Relaxed point defects in LiO2 (Pnnm)

Each is one defect in a periodic cell, named by the atoms that it adds and removes. Nearby atoms may have rearranged, and its site needn't be the most stable one. Unless it was free, the lattice is the bulk crystal's, which may come from another functional.

One interstitial H atom (HLi12O24, net moment 1 μB), relaxed in r2SCAN with the lattice free:
37
Lattice="-4.0546 -4.8259 -2.7372 8.1262 -0.0028 -0.017 -0.0126 -4.8655 5.5554" pbc="T T T"
O 1.536 -5.284 -1.355
O 2.522 -4.401 -1.357
O -2.501 -5.277 -1.346
O -1.517 -4.391 -1.341
O -0.488 -6.819 0.01
O 3.615 -6.821 -0.027
Li 4.084 -4.835 -0.038
O 4.565 -2.871 -0.02
O 3.555 -2.016 -0.003
Li -0.001 -4.841 0.074
O 0.499 -2.873 0.079
O -0.481 -1.981 0.111
Li 4.024 -0.09 0.09
Li 2.25 -7.182 1.345
Li -2.004 -7.238 1.443
O 1.558 -5.309 1.388
O 5.574 -5.277 1.377
O -1.559 -4.4 1.4
O 2.545 -4.425 1.402
Li 2.031 -2.447 1.39
Li 6.069 -2.441 1.364
H 0.456 -7.953 1.723
O 0.461 -7.753 2.693
O 0.508 -2.901 2.738
O 4.559 -7.722 2.828
O -0.622 -6.794 2.773
O 3.571 -6.839 2.825
Li -0.03 -4.925 2.792
Li 4.056 -4.886 2.759
O 4.577 -2.878 2.81
Li 1.958 -7.314 4.152
Li -1.957 -7.246 4.155
O 1.515 -5.32 4.167
O 5.574 -5.265 4.192
O 2.506 -4.44 4.157
O 6.571 -4.39 4.193
Li -0.002 -4.874 5.547

One Li vacancy (Li35O72, net moment 0.8 μB), relaxed in r2SCAN:
107
Lattice="-4.0516 -4.8352 -8.2237 8.1033 9.6703 -0.0001 4.0517 -9.6703 -2.7413" pbc="T T T"
Li 4.06 -9.656 -10.956
O 1.544 -10.111 -9.595
O -1.521 -9.218 -9.587
O 2.527 -9.227 -9.583
Li 2.04 -7.24 -9.582
O 5.545 -5.259 -9.565
O 2.526 -4.377 -9.583
Li 6.061 -2.401 -9.58
Li 6.055 -7.216 -9.548
O 6.496 -4.353 -9.497
Li 8.096 -4.822 -8.435
Li 0.017 -9.669 -8.211
O 0.508 -7.695 -8.216
O 4.543 -7.685 -8.204
O -0.478 -6.812 -8.215
O 3.552 -6.808 -8.199
Li -0.022 -4.819 -8.228
Li 4.044 -4.833 -8.199
O 0.51 -2.846 -8.215
O 4.535 -2.839 -8.209
O 8.6 -2.845 -8.228
O -0.485 -1.973 -8.214
O 3.548 -1.959 -8.206
O 7.611 -1.966 -8.224
Li 4.045 -0.014 -8.216
O 4.545 1.988 -8.204
O 3.581 2.849 -8.219
O 6.559 -4.389 -6.857
O 5.586 -0.424 -6.863
O 2.523 0.468 -6.851
O 6.575 0.453 -6.857
Li 2.033 -12.073 -6.844
O 1.528 -10.109 -6.842
O 2.514 -9.227 -6.833
Li 2.038 -7.251 -6.841
Li 6.087 -7.237 -6.844
O -2.448 -5.28 -6.783
O 1.539 -5.266 -6.831
O 5.575 -5.274 -6.837
O -1.493 -4.387 -6.83
O 2.522 -4.381 -6.838
Li -1.994 -2.416 -6.822
Li 2.031 -2.4 -6.842
Li 6.082 -2.417 -6.85
O 1.539 -0.417 -6.839
Li 6.102 2.425 -6.834
O 0.498 -7.682 -5.469
O 4.552 -7.676 -5.463
O 3.563 -6.797 -5.464
Li 0.02 -4.811 -5.461
Li 4.068 -4.827 -5.477
Li 8.108 -4.817 -5.549
O 0.514 -2.837 -5.46
O 4.552 -2.846 -5.478
O 8.597 -2.844 -5.48
O -0.477 -1.961 -5.467
O 3.569 -1.96 -5.469
O 7.605 -1.969 -5.486
Li 4.052 0.022 -5.47
Li 8.1 0.005 -5.487
O 4.557 1.992 -5.484
O 3.568 2.871 -5.483
O 7.622 2.877 -5.48
Li 0.012 0.013 -5.396
O 10.568 0.475 -4.168
Li 2.017 -7.23 -4.115
O 1.545 -5.258 -4.091
O 5.598 -5.274 -4.097
O 2.535 -4.381 -4.085
O 6.581 -4.388 -4.107
Li 2.037 -2.389 -4.098
Li 6.089 -2.405 -4.107
Li 10.116 -2.388 -4.125
O 1.561 -0.417 -4.09
O 5.597 -0.424 -4.111
O 9.613 -0.418 -4.119
O 2.545 0.469 -4.11
O 6.581 0.461 -4.117
Li 6.083 2.447 -4.107
O 5.606 4.422 -4.114
O 6.592 5.305 -4.106
Li 4.077 0.028 -2.751
O 4.539 -7.655 -2.726
O 3.576 -6.793 -2.742
Li 4.076 -4.791 -2.732
O 0.509 -2.84 -2.724
O 4.573 -2.846 -2.741
O 8.605 -2.832 -2.735
O -0.48 -1.961 -2.719
O 3.586 -1.966 -2.739
O 7.61 -1.959 -2.734
Li 8.141 0.014 -2.722
O 4.568 2.004 -2.748
O 8.598 2.008 -2.734
O 3.578 2.881 -2.743
O 7.612 2.891 -2.732
Li 8.104 4.865 -2.737
Li 0.023 0.017 -2.518
O 1.623 -0.452 -1.455
Li 2.059 -2.404 -1.368
O 5.595 -0.428 -1.366
O 2.575 0.453 -1.387
Li 2.064 2.411 -1.399
Li 6.081 2.434 -1.366
O 5.593 4.422 -1.364
O 9.641 4.414 -1.36
O 6.577 5.306 -1.351
